Relaxed structures: P6/mmm LaGa2(10-12) on Ia-3d Y3Al5O12(100)

4 cells of LaGa2(10-12) on 1 of Y3Al5O12(100), with [14-5-3] along [001]; the film is strained by −1.1% and −2.1% in the plane and +1.3% along its normal. The learned potential PET-MAD placed the film on the substrate, for up to three pairs of terminations. DFT then relaxed up to 6 Å on each side of the interface, with the rest of the substrate held and the rest of the film rigid, and the same atoms of each slab alone.

The interface (70 Al, 56 Ga, 28 La, 168 O and 42 Y atoms), relaxed in r2SCAN+rVV10:
364
Lattice="11.9803 0 0 0 11.9803 0 0 0 48" pbc="T T F"
O 3.439 8.163 6.637
Y 3.051 6.218 6.918
O 6.467 0.231 7.178
O 0.71 5.678 7.225
O 5.258 6.114 7.284
Al 8.243 7.058 7.293
O 7.055 8.278 7.557
O 9.736 7.795 7.733
O 8.181 5.45 7.836
O 1.259 9.338 7.819
O 10.672 3.393 7.883
O 4.756 2.677 7.979
O 2.216 1.452 8.132
Al 3.095 9.035 8.117
Al 6.03 1.472 8.247
O 3.797 10.694 8.23
Y 6.052 10.543 8.315
Al 11.917 4.566 8.359
Al 5.759 7.373 8.394
Y 0.175 7.465 8.38
Y 5.931 4.468 8.498
Y 0.064 1.6 8.569
Al 9.174 2.773 8.64
Al 3.051 2.941 8.643
O 7.38 2.679 8.664
O 9.759 1.133 8.805
O 3.469 4.728 8.758
Al 9.351 9.175 8.808
O 8.444 10.629 8.843
O 2.385 7.197 8.856
O 1.111 3.478 9.126
O 4.723 8.543 9.131
Al 0.687 10.15 9.202
O 11.034 9.409 9.332
O 11.26 5.708 9.596
Y 3.119 0.079 9.706
O 5.476 0.472 9.66
O 6.52 6.376 9.7
O 0.582 11.776 9.675
Al 2.938 5.939 9.935
Al 9.02 11.941 9.855
Y 8.964 5.95 9.952
O 2.216 9.74 10.218
O 3.353 2.392 10.335
O 9.313 3.623 10.257
O 8.681 8.306 10.258
O 5.647 4.16 10.832
O 6.375 10.197 10.826
O 11.594 1.82 10.881
O 0.379 7.727 10.915
O 7.821 0.639 11.036
O 1.749 5.366 11.111
O 4.16 6.527 11.08
O 10.181 11.38 11.106
Y 4.468 9.026 11.343
Al 5.993 0 11.391
Al 5.955 6.003 11.436
Al 11.968 5.985 11.443
Al 7.481 8.982 11.442
Al 0 0.039 11.483
Y 1.491 2.988 11.486
Al 4.508 2.977 11.495
Y 7.472 2.958 11.504
Al 10.475 3.022 11.477
Y 10.499 8.947 11.584
Al 1.444 8.953 11.571
O 7.78 5.383 11.811
O 10.187 6.591 11.831
O 4.196 11.361 11.776
O 1.763 0.623 11.855
O 5.641 1.784 12.115
O 11.581 4.232 12.076
O 6.319 7.794 12.055
O 0.322 10.181 12.134
O 9.354 2.389 12.669
O 3.363 3.601 12.669
O 2.627 8.379 12.669
O 8.617 9.591 12.669
Al 2.995 0 12.953
Y 8.985 0 12.953
Y 2.995 5.99 12.953
Al 8.985 5.99 12.953
O 11.374 0.368 13.238
O 5.384 5.622 13.238
O 0.606 6.359 13.238
O 6.596 11.612 13.238
O 1.213 2.627 13.845
O 7.203 3.363 13.845
O 10.768 8.617 13.845
O 4.777 9.354 13.845
O 3.601 1.213 14.083
O 9.591 4.777 14.083
O 8.379 7.203 14.083
O 2.389 10.768 14.083
Al 0 1.498 14.451
Y 5.99 1.498 14.451
Al 2.995 2.995 14.451
Al 8.985 2.995 14.451
Y 0 4.493 14.451
Al 5.99 4.493 14.451
Al 0 7.488 14.451
Y 5.99 7.488 14.451
Al 2.995 8.985 14.451
Al 8.985 8.985 14.451
Y 0 10.483 14.451
Al 5.99 10.483 14.451
O 8.379 1.213 14.819
O 2.389 4.777 14.819
O 3.601 7.203 14.819
O 9.591 10.768 14.819
O 10.768 2.627 15.057
O 4.777 3.363 15.057
O 1.213 8.617 15.057
O 7.203 9.354 15.057
O 0.606 0.368 15.664
O 6.596 5.622 15.664
O 11.374 6.359 15.664
O 5.384 11.612 15.664
Y 2.995 0 15.949
Al 8.985 0 15.949
Al 2.995 5.99 15.949
Y 8.985 5.99 15.949
O 2.627 2.389 16.233
O 8.617 3.601 16.233
O 9.354 8.379 16.233
O 3.363 9.591 16.233
O 6.359 1.782 16.84
O 0.368 4.208 16.84
O 5.622 7.772 16.84
O 11.612 10.198 16.84
O 10.198 0.606 17.078
O 4.208 5.384 17.078
O 1.782 6.596 17.078
O 7.772 11.374 17.078
Al 0 0 17.446
Al 5.99 0 17.446
Al 1.498 2.995 17.446
Y 4.493 2.995 17.446
Al 7.488 2.995 17.446
Y 10.483 2.995 17.446
Al 0 5.99 17.446
Al 5.99 5.99 17.446
Y 1.498 8.985 17.446
Al 4.493 8.985 17.446
Y 7.488 8.985 17.446
Al 10.483 8.985 17.446
O 4.208 0.606 17.814
O 10.198 5.384 17.814
O 7.772 6.596 17.814
O 1.782 11.374 17.814
O 0.368 1.782 18.052
O 6.359 4.208 18.052
O 11.612 7.772 18.052
O 5.622 10.198 18.052
O 8.617 2.389 18.659
O 2.627 3.601 18.659
O 3.363 8.379 18.659
O 9.354 9.591 18.659
Al 2.995 0 18.944
Y 8.985 0 18.944
Y 2.995 5.99 18.944
Al 8.985 5.99 18.944
O 6.596 0.368 19.228
O 0.606 5.622 19.228
O 5.384 6.359 19.228
O 11.374 11.612 19.228
O 4.777 2.627 19.835
O 10.768 3.363 19.835
O 7.203 8.617 19.835
O 1.213 9.354 19.835
O 2.389 1.213 20.073
O 8.379 4.777 20.073
O 9.591 7.203 20.073
O 3.601 10.768 20.073
Y 0 1.498 20.441
Al 5.99 1.498 20.441
Al 2.995 2.995 20.441
Al 8.985 2.995 20.441
Al 0 4.493 20.441
Y 5.99 4.493 20.441
Y 0 7.488 20.441
Al 5.99 7.488 20.441
Al 2.995 8.985 20.441
Al 8.985 8.985 20.441
Al 0 10.483 20.441
Y 5.99 10.483 20.441
O 9.591 1.213 20.809
O 3.601 4.777 20.809
O 2.389 7.203 20.809
O 8.379 10.768 20.809
O 7.203 2.627 21.047
O 1.213 3.363 21.047
O 4.777 8.617 21.047
O 10.768 9.354 21.047
O 5.384 0.368 21.654
O 11.374 5.622 21.654
O 6.596 6.359 21.654
O 0.606 11.612 21.654
Y 2.995 0 21.939
Al 8.985 0 21.939
Al 2.995 5.99 21.939
Y 8.985 5.99 21.939
O 3.363 2.389 22.224
O 9.354 3.601 22.224
O 8.617 8.379 22.224
O 2.627 9.591 22.224
O 11.635 1.769 22.813
O 5.629 4.212 22.782
O 0.357 7.761 22.829
O 6.366 10.193 22.812
O 7.764 0.594 23.063
O 1.775 5.362 23.057
O 4.196 6.611 23.069
O 10.188 11.398 23.118
Y 7.473 2.961 23.347
Y 1.489 2.999 23.411
Al 4.487 3.03 23.381
Al 10.488 2.955 23.4
Al 0.015 5.962 23.421
Al 5.965 6.007 23.422
Al 1.5 8.971 23.414
Y 4.497 8.996 23.42
Al 7.498 9 23.449
Y 10.501 9.027 23.427
Al 5.989 11.953 23.422
Al 0.046 11.966 23.473
O 1.82 0.594 23.822
O 7.766 5.355 23.776
O 10.204 6.559 23.837
O 4.206 11.37 23.845
O 5.594 1.79 23.965
O 0.387 10.178 24.017
O 11.569 4.172 24.075
O 6.349 7.807 24.059
O 9.323 2.316 24.556
O 3.37 3.677 24.579
O 2.647 8.346 24.598
O 8.645 9.62 24.666
Al 8.971 5.919 24.92
Y 8.971 11.932 25.036
Y 3.005 6.011 25.095
Al 2.982 11.945 25.053
O 5.373 5.643 25.156
O 0.605 6.276 25.186
O 6.612 11.637 25.196
O 11.521 0.331 25.262
O 7.177 3.359 25.715
O 1.212 2.633 25.82
O 10.764 8.709 25.787
O 3.579 1.315 26.022
O 8.351 7.148 25.982
O 4.77 9.518 25.997
O 9.496 4.725 26.146
O 2.339 10.671 26.079
Y 5.798 1.521 26.207
Al 3.004 3.028 26.23
Al 8.946 2.981 26.196
Al 6.039 4.537 26.327
Al 11.913 7.465 26.283
Al 2.992 8.94 26.313
Y 11.914 4.465 26.449
Y 5.954 7.566 26.436
Al 8.943 8.827 26.383
Al 0.122 1.447 26.524
Y 0.164 10.477 26.539
Al 6.081 10.592 26.571
O 3.73 7.281 26.772
O 8.304 1.426 26.925
O 10.63 2.427 26.88
O 1.234 8.462 26.949
O 7.291 9.393 26.944
O 4.766 3.452 26.973
O 2.365 4.598 26.971
O 9.819 11.181 27.067
O 6.543 5.667 27.547
O 11.42 6.35 27.56
O 5.891 11.899 27.745
Al 9.822 0.936 27.85
Y 8.83 6.144 27.98
O 9.452 8.268 28.083
La 4.003 4.954 28.793
Ga 0.359 0.837 29.196
La 0.883 7.47 29.226
La 6.945 1.294 29.321
La 9.64 10.126 29.321
Ga 9.289 3.831 29.882
Ga 3.226 9.842 29.963
Ga 0.803 10.44 30.024
Ga 6.45 6.967 30.17
Ga 9.957 1.425 30.303
Ga 7.025 4.523 30.573
Ga 3.997 7.575 30.559
La 3.081 0.728 31.011
La 0.155 3.651 31.098
La 6.079 9.787 31.071
Ga 5.276 2.959 31.318
La 9.202 6.671 31.316
Ga 2.392 5.869 31.417
Ga 11.454 9.013 31.72
Ga 8.394 11.921 31.685
Ga 6.174 0.837 32.395
Ga 3.252 3.796 32.429
Ga 0.264 6.755 32.379
Ga 9.208 9.744 32.488
La 11.442 0.003 32.926
La 8.468 2.96 32.989
La 5.412 5.973 33.008
La 2.421 9.002 33.004
Ga 1.706 2.243 33.523
Ga 10.733 5.241 33.621
Ga 7.648 8.247 33.602
Ga 4.688 11.273 33.575
Ga 2.474 0.05 34.237
Ga 11.479 3.008 34.231
Ga 8.488 6.029 34.295
Ga 5.454 9.05 34.262
La 4.76 2.323 34.931
La 1.765 5.318 34.931
La 10.75 8.313 34.931
La 7.755 11.309 34.931
Ga 10.017 1.59 35.576
Ga 7.022 4.585 35.576
Ga 4.027 7.58 35.576
Ga 1.032 10.575 35.576
Ga 7.786 2.354 36.221
Ga 4.79 5.349 36.221
Ga 1.796 8.344 36.221
Ga 10.781 11.339 36.221
La 1.098 1.648 36.8
La 10.083 4.643 36.8
La 7.088 7.638 36.8
La 4.093 10.633 36.8
Ga 6.281 0.856 37.499
Ga 3.286 3.851 37.499
Ga 0.291 6.846 37.499
Ga 9.276 9.842 37.499
Ga 4.126 1.695 38.372
Ga 1.131 4.69 38.372
Ga 10.116 7.685 38.372
Ga 7.121 10.681 38.372
La 9.348 0.92 38.66
La 6.353 3.915 38.66
La 3.358 6.91 38.66
La 0.363 9.905 38.66
Ga 2.508 0.079 39.269
Ga 11.493 3.074 39.269
Ga 8.498 6.069 39.269
Ga 5.503 9.064 39.269
Ga 0.242 0.806 39.884
Ga 9.227 3.801 39.884
Ga 6.232 6.796 39.884
Ga 3.237 9.791 39.884
La 5.451 0.026 40.733
La 2.456 3.021 40.733
La 11.441 6.016 40.733
La 8.446 9.011 40.733
Ga 7.624 2.201 40.923
Ga 4.629 5.196 40.923
Ga 1.634 8.191 40.923
Ga 10.619 11.186 40.923
Ga 5.311 2.884 41.486
Ga 2.316 5.879 41.486
Ga 11.302 8.874 41.486
Ga 8.307 11.869 41.486

The slab of Ia-3d Y3Al5O12(100) alone (70 Al, 168 O and 42 Y atoms), relaxed in r2SCAN+rVV10:
280
Lattice="11.9803 0 0 0 11.9803 0 0 0 34.56" pbc="T T F"
O 3.439 8.163 6.502
Y 3.051 6.218 6.783
O 6.467 0.231 7.042
O 0.71 5.678 7.089
O 5.258 6.114 7.149
Al 8.243 7.058 7.158
O 7.055 8.278 7.422
O 9.736 7.795 7.598
O 10.672 3.393 7.748
O 8.181 5.45 7.701
O 1.259 9.338 7.684
O 4.756 2.677 7.844
O 2.216 1.452 7.996
Al 3.095 9.035 7.981
Al 6.03 1.472 8.111
O 3.797 10.694 8.095
Al 11.917 4.566 8.223
Y 0.175 7.465 8.244
Y 6.052 10.543 8.179
Al 5.759 7.373 8.258
Y 0.064 1.6 8.434
Y 5.931 4.468 8.362
O 7.38 2.679 8.529
Al 9.174 2.773 8.504
Al 3.051 2.941 8.507
O 3.469 4.728 8.623
O 9.759 1.133 8.67
O 2.385 7.197 8.72
Al 9.351 9.175 8.673
O 8.444 10.629 8.707
O 1.111 3.478 8.991
O 4.723 8.543 8.996
Al 0.687 10.15 9.067
O 11.034 9.409 9.197
O 5.476 0.472 9.525
O 11.26 5.708 9.461
O 0.582 11.776 9.54
Y 3.119 0.079 9.57
O 6.52 6.376 9.565
Al 9.02 11.941 9.72
Al 2.938 5.939 9.799
Y 8.964 5.95 9.817
O 9.313 3.623 10.121
O 8.681 8.306 10.123
O 2.216 9.74 10.083
O 3.353 2.392 10.2
O 11.594 1.82 10.745
O 5.647 4.16 10.696
O 6.375 10.197 10.691
O 0.379 7.727 10.78
O 7.821 0.639 10.9
O 4.16 6.527 10.945
O 1.749 5.366 10.976
O 10.181 11.38 10.97
Y 4.468 9.026 11.207
Al 0 0.039 11.348
Al 5.993 0 11.255
Al 10.475 3.022 11.342
Al 5.955 6.003 11.3
Al 11.968 5.985 11.307
Al 7.481 8.982 11.306
Y 1.491 2.988 11.35
Al 4.508 2.977 11.359
Y 7.472 2.958 11.369
Y 10.499 8.947 11.448
Al 1.444 8.953 11.436
O 4.196 11.361 11.641
O 1.763 0.623 11.719
O 7.78 5.383 11.675
O 10.187 6.591 11.696
O 11.581 4.232 11.94
O 6.319 7.794 11.919
O 5.641 1.784 11.98
O 0.322 10.181 11.999
O 9.354 2.389 12.533
O 3.363 3.601 12.533
O 2.627 8.379 12.533
O 8.617 9.591 12.533
Al 2.995 0 12.818
Y 8.985 0 12.818
Y 2.995 5.99 12.818
Al 8.985 5.99 12.818
O 11.374 0.368 13.103
O 5.384 5.622 13.103
O 0.606 6.359 13.103
O 6.596 11.612 13.103
O 1.213 2.627 13.71
O 7.203 3.363 13.71
O 10.768 8.617 13.71
O 4.777 9.354 13.71
O 3.601 1.213 13.947
O 9.591 4.777 13.947
O 8.379 7.203 13.947
O 2.389 10.768 13.947
Al 0 1.498 14.316
Y 5.99 1.498 14.316
Al 2.995 2.995 14.316
Al 8.985 2.995 14.316
Y 0 4.493 14.316
Al 5.99 4.493 14.316
Al 0 7.488 14.316
Y 5.99 7.488 14.316
Al 2.995 8.985 14.316
Al 8.985 8.985 14.316
Y 0 10.483 14.316
Al 5.99 10.483 14.316
O 8.379 1.213 14.684
O 2.389 4.777 14.684
O 3.601 7.203 14.684
O 9.591 10.768 14.684
O 10.768 2.627 14.921
O 4.777 3.363 14.921
O 1.213 8.617 14.921
O 7.203 9.354 14.921
O 0.606 0.368 15.528
O 6.596 5.622 15.528
O 11.374 6.359 15.528
O 5.384 11.612 15.528
Y 2.995 0 15.813
Al 8.985 0 15.813
Al 2.995 5.99 15.813
Y 8.985 5.99 15.813
O 2.627 2.389 16.098
O 8.617 3.601 16.098
O 9.354 8.379 16.098
O 3.363 9.591 16.098
O 6.359 1.782 16.705
O 0.368 4.208 16.705
O 5.622 7.772 16.705
O 11.612 10.198 16.705
O 10.198 0.606 16.942
O 4.208 5.384 16.942
O 1.782 6.596 16.942
O 7.772 11.374 16.942
Al 0 0 17.311
Al 5.99 0 17.311
Al 1.498 2.995 17.311
Y 4.493 2.995 17.311
Al 7.488 2.995 17.311
Y 10.483 2.995 17.311
Al 0 5.99 17.311
Al 5.99 5.99 17.311
Y 1.498 8.985 17.311
Al 4.493 8.985 17.311
Y 7.488 8.985 17.311
Al 10.483 8.985 17.311
O 4.208 0.606 17.679
O 10.198 5.384 17.679
O 7.772 6.596 17.679
O 1.782 11.374 17.679
O 0.368 1.782 17.916
O 6.359 4.208 17.916
O 11.612 7.772 17.916
O 5.622 10.198 17.916
O 8.617 2.389 18.523
O 2.627 3.601 18.523
O 3.363 8.379 18.523
O 9.354 9.591 18.523
Al 2.995 0 18.808
Y 8.985 0 18.808
Y 2.995 5.99 18.808
Al 8.985 5.99 18.808
O 6.596 0.368 19.093
O 0.606 5.622 19.093
O 5.384 6.359 19.093
O 11.374 11.612 19.093
O 4.777 2.627 19.7
O 10.768 3.363 19.7
O 7.203 8.617 19.7
O 1.213 9.354 19.7
O 2.389 1.213 19.937
O 8.379 4.777 19.937
O 9.591 7.203 19.937
O 3.601 10.768 19.937
Y 0 1.498 20.306
Al 5.99 1.498 20.306
Al 2.995 2.995 20.306
Al 8.985 2.995 20.306
Al 0 4.493 20.306
Y 5.99 4.493 20.306
Y 0 7.488 20.306
Al 5.99 7.488 20.306
Al 2.995 8.985 20.306
Al 8.985 8.985 20.306
Al 0 10.483 20.306
Y 5.99 10.483 20.306
O 9.591 1.213 20.674
O 3.601 4.777 20.674
O 2.389 7.203 20.674
O 8.379 10.768 20.674
O 7.203 2.627 20.912
O 1.213 3.363 20.912
O 4.777 8.617 20.912
O 10.768 9.354 20.912
O 5.384 0.368 21.518
O 11.374 5.622 21.518
O 6.596 6.359 21.518
O 0.606 11.612 21.518
Y 2.995 0 21.803
Al 8.985 0 21.803
Al 2.995 5.99 21.803
Y 8.985 5.99 21.803
O 3.363 2.389 22.088
O 9.354 3.601 22.088
O 8.617 8.379 22.088
O 2.627 9.591 22.088
O 5.652 4.2 22.647
O 11.639 1.773 22.732
O 0.346 7.765 22.661
O 6.354 10.204 22.699
O 7.782 0.615 22.931
O 1.772 5.385 22.942
O 4.207 6.592 22.948
O 10.213 11.395 22.932
Al 4.517 3.01 23.247
Al 10.509 3.014 23.242
Al 1.481 8.961 23.247
Al 5.967 0.001 23.297
Y 7.481 3.01 23.279
Y 1.53 3.052 23.274
Al 0.025 5.998 23.324
Al 5.967 5.992 23.315
Y 10.463 8.925 23.332
Y 4.484 8.976 23.301
Al 7.492 8.998 23.321
Al 0.037 11.941 23.263
O 7.78 5.354 23.649
O 1.77 0.548 23.699
O 10.202 6.558 23.675
O 4.189 11.426 23.699
O 5.635 1.806 23.884
O 11.6 4.195 23.946
O 6.346 7.797 23.926
O 0.353 10.166 23.888
O 3.394 3.639 24.415
O 2.604 8.373 24.432
O 9.452 2.305 24.483
O 8.654 9.655 24.488
Al 8.978 5.943 24.812
Y 8.975 11.907 24.755
Al 2.979 0.005 24.927
Y 3.015 6.004 25.045
O 5.432 5.595 25.081
O 0.581 6.398 25.103
O 6.61 11.665 25.06
O 11.326 0.227 25.159
O 1.197 2.486 25.605
O 7.222 3.341 25.693
O 10.796 8.685 25.735
Al 11.687 1.733 25.842
O 8.453 7.238 25.827
O 4.666 9.604 25.761
O 3.618 1.294 25.949
O 9.469 4.732 26.007
O 2.291 10.736 25.965
Al 9.013 2.971 26.129
Al 3.095 3.065 26.105
Al 2.942 8.947 26.129
Y 5.844 1.58 26.213
Y 0.151 10.359 26.176
Y 0.054 4.566 26.325
Y 5.983 7.478 26.286
Al 6.024 10.519 26.291
Al 6.059 4.55 26.375
Al 11.957 7.467 26.411
Al 8.937 8.97 26.431
O 3.784 7.393 26.549
O 2.229 4.565 26.578
O 7.148 9.303 26.715
O 8.327 1.379 26.822
O 4.786 3.414 26.821
O 9.342 10.842 26.829
O 10.71 2.675 26.861
O 1.254 8.591 26.857
O 6.816 5.699 27.458
O 11.29 6.253 27.477
Al 8.075 11.796 27.502
O 6.343 11.716 27.628
Y 9.043 6.33 27.804
O 9.258 8.3 28.058

The strained slab of P6/mmm LaGa2(10-12) alone (56 Ga and 28 La atoms), relaxed in r2SCAN+rVV10:
84
Lattice="11.9803 0 0 0 11.9803 0 0 0 25.6" pbc="T T F"
La 6.838 1.408 6.708
La 3.842 4.403 6.708
La 0.846 7.397 6.708
La 9.832 10.393 6.708
Ga 0.228 0.787 7.304
Ga 9.214 3.783 7.305
Ga 6.218 6.778 7.305
Ga 3.223 9.772 7.304
Ga 9.814 1.388 7.538
Ga 6.818 4.382 7.535
Ga 3.823 7.377 7.537
Ga 0.828 10.373 7.538
La 3.085 0.648 8.402
La 0.089 3.644 8.403
La 9.074 6.639 8.402
La 6.079 9.634 8.402
Ga 5.359 2.924 8.99
Ga 2.363 5.918 8.989
Ga 11.347 8.912 8.987
Ga 8.353 11.908 8.988
Ga 6.107 0.677 9.661
Ga 3.112 3.671 9.66
Ga 0.118 6.668 9.664
Ga 9.103 9.663 9.663
La 8.353 2.922 10.348
La 5.357 5.917 10.349
La 2.363 8.912 10.349
La 11.347 11.907 10.349
Ga 1.637 2.196 10.923
Ga 10.622 5.191 10.924
Ga 7.627 8.186 10.923
Ga 4.632 11.182 10.924
Ga 11.395 2.969 11.559
Ga 8.399 5.963 11.557
Ga 5.404 8.958 11.558
Ga 2.409 11.953 11.557
La 4.692 2.259 12.253
La 1.697 5.254 12.253
La 10.682 8.249 12.253
La 7.687 11.244 12.253
Ga 9.949 1.525 12.898
Ga 6.954 4.52 12.898
Ga 3.958 7.515 12.898
Ga 0.963 10.51 12.898
Ga 7.718 2.289 13.543
Ga 4.722 5.284 13.543
Ga 1.727 8.279 13.543
Ga 10.713 11.274 13.543
La 1.03 1.584 14.122
La 10.015 4.579 14.122
La 7.02 7.574 14.122
La 4.024 10.569 14.122
Ga 6.213 0.792 14.821
Ga 3.218 3.787 14.821
Ga 0.223 6.782 14.821
Ga 9.208 9.777 14.821
Ga 4.058 1.631 15.694
Ga 1.063 4.626 15.694
Ga 10.048 7.621 15.694
Ga 7.053 10.616 15.694
La 9.28 0.856 15.982
La 6.285 3.851 15.982
La 3.29 6.846 15.982
La 0.295 9.841 15.982
Ga 2.44 0.014 16.591
Ga 11.425 3.009 16.591
Ga 8.43 6.004 16.591
Ga 5.435 8.999 16.591
Ga 0.174 0.741 17.206
Ga 9.159 3.736 17.206
Ga 6.164 6.732 17.206
Ga 3.169 9.727 17.206
La 2.388 2.956 18.055
La 11.373 5.952 18.055
La 8.378 8.947 18.055
La 5.383 11.942 18.055
Ga 7.556 2.136 18.244
Ga 4.561 5.131 18.244
Ga 1.566 8.126 18.244
Ga 10.551 11.121 18.244
Ga 5.243 2.819 18.808
Ga 2.248 5.814 18.808
Ga 11.233 8.809 18.808
Ga 8.239 11.804 18.808
